Relaxed crystal structures

LaMnSiH (P4/nmm), relaxed in r2SCAN:
{"group": "P4/nmm", "origin": 2, "cell": {"a": 4.14, "c": 8.064}, "sites": [["La", "2c", 0.25, 0.25, 0.6625], ["Mn", "2a", 0.75, 0.25, 0], ["Si", "2c", 0.25, 0.25, 0.1784], ["H", "2b", 0.75, 0.25, 0.5]]}

La3Mn2Si2H4 (I4/mmm), relaxed in r2SCAN:
{"group": "I4/mmm", "cell": {"a": 4.106, "c": 21.936}, "sites": [["La", "2a", 0, 0, 0], ["La", "4e", 0, 0, 0.3749], ["Mn", "4d", 0, 0.5, 0.25], ["Si", "4e", 0, 0, 0.1831], ["H", "8g", 0, 0.5, 0.0601]]}

LaMn2SiP (I4mm), relaxed in r2SCAN:
{"group": "I4mm", "cell": {"a": 4.074, "c": 10.805}, "sites": [["La", "2a", 0, 0, 0], ["Mn", "4b", 0, 0.5, 0.2485], ["Si", "2a", 0, 0, 0.3766], ["P", "2a", 0, 0, 0.6205]]}

La3Mn2Si2H5 (I4/mmm), relaxed in r2SCAN:
{"group": "I4/mmm", "cell": {"a": 4.106, "c": 21.656}, "sites": [["La", "2a", 0, 0, 0], ["La", "4e", 0, 0, 0.3777], ["Mn", "4d", 0, 0.5, 0.25], ["Si", "4e", 0, 0, 0.1829], ["H", "8g", 0, 0.5, 0.0624], ["H", "2b", 0, 0, 0.5]]}

La4Mn2Si2H7 (P4mm), relaxed in r2SCAN:
{"group": "P4mm", "cell": {"a": 4.078, "c": 13.737}, "sites": [["Mn", "2c", 0.5, 0, 0], ["Si", "1a", 0, 0, 0.1065], ["La", "1b", 0.5, 0.5, 0.2021], ["H", "2c", 0.5, 0, 0.2993], ["La", "1a", 0, 0, 0.3977], ["H", "1b", 0.5, 0.5, 0.4039], ["H", "2c", 0.5, 0, 0.5025], ["La", "1b", 0.5, 0.5, 0.5967], ["H", "2c", 0.5, 0, 0.6938], ["La", "1a", 0, 0, 0.7987], ["Si", "1b", 0.5, 0.5, 0.8923]]}

La2MnSi2H2 (Cmcm), relaxed in r2SCAN:
{"group": "Cmcm", "cell": {"a": 4.201, "b": 28.731, "c": 4.099}, "sites": [["La", "4c", 0, 0.4364, 0.25], ["La", "4c", 0, 0.1549, 0.25], ["Mn", "4c", 0, 0.7505, 0.25], ["Si", "4c", 0, 0.3, 0.25], ["Si", "4c", 0, 0.0224, 0.25], ["H", "4c", 0, 0.8912, 0.25], ["H", "4c", 0, 0.6109, 0.25]]}

LaMn2Ir4Si2 (I4/mmm), relaxed in r2SCAN:
{"group": "I4/mmm", "cell": {"a": 4.135, "c": 16.901}, "sites": [["La", "2a", 0, 0, 0], ["Si", "4e", 0, 0, 0.4205], ["Ir", "8g", 0, 0.5, 0.1482], ["Mn", "4e", 0, 0, 0.2452]]}

La2Mn4Si3H2 (I4/mmm), relaxed in r2SCAN:
{"group": "I4/mmm", "cell": {"a": 4.125, "c": 22.091}, "sites": [["La", "4e", 0, 0, 0.1906], ["Mn", "8g", 0, 0.5, 0.0653], ["Si", "2a", 0, 0, 0], ["Si", "4e", 0, 0, 0.3679], ["H", "4d", 0, 0.5, 0.25]]}

La2Mn2Si2N (P42/nmc), relaxed in r2SCAN:
{"group": "P4_2/nmc", "origin": 1, "cell": {"a": 4.009, "c": 17.617}, "sites": [["La", "4d", 0, 0.5, 0.0803], ["Mn", "4c", 0, 0, 0.2509], ["Si", "4d", 0, 0.5, 0.3298], ["N", "2a", 0, 0, 0]]}

La5Mn4Si4H6 (I4/mmm), relaxed in r2SCAN:
{"group": "I4/mmm", "cell": {"a": 4.12, "c": 38.087}, "sites": [["La", "2a", 0, 0, 0], ["H", "8g", 0, 0.5, 0.0345], ["La", "4e", 0, 0, 0.4282], ["Si", "4e", 0, 0, 0.105], ["Mn", "8g", 0, 0.5, 0.1434], ["Si", "4e", 0, 0, 0.3187], ["La", "4e", 0, 0, 0.2153], ["H", "4d", 0, 0.5, 0.25]]}

La5Mn2Si2H10 (I4/mmm), relaxed in r2SCAN:
{"group": "I4/mmm", "cell": {"a": 4.056, "c": 33.074}, "sites": [["La", "2a", 0, 0, 0], ["H", "8g", 0, 0.5, 0.0395], ["La", "4e", 0, 0, 0.4168], ["H", "4e", 0, 0, 0.0808], ["H", "8g", 0, 0.5, 0.1246], ["La", "4e", 0, 0, 0.1653], ["Si", "4e", 0, 0, 0.2945], ["Mn", "4d", 0, 0.5, 0.25]]}

La2Fe2Si2C (C2/m), relaxed in r2SCAN:
{"group": "C2/m", "cell": {"a": 11.082, "b": 4.071, "c": 7.132, "beta": 127.61}, "sites": [["La", "4i", 0.4451, 0, 0.7013], ["Fe", "4i", 0.1896, 0, 0.0812], ["Si", "4i", 0.1882, 0, 0.7551], ["C", "2a", 0, 0, 0]]}
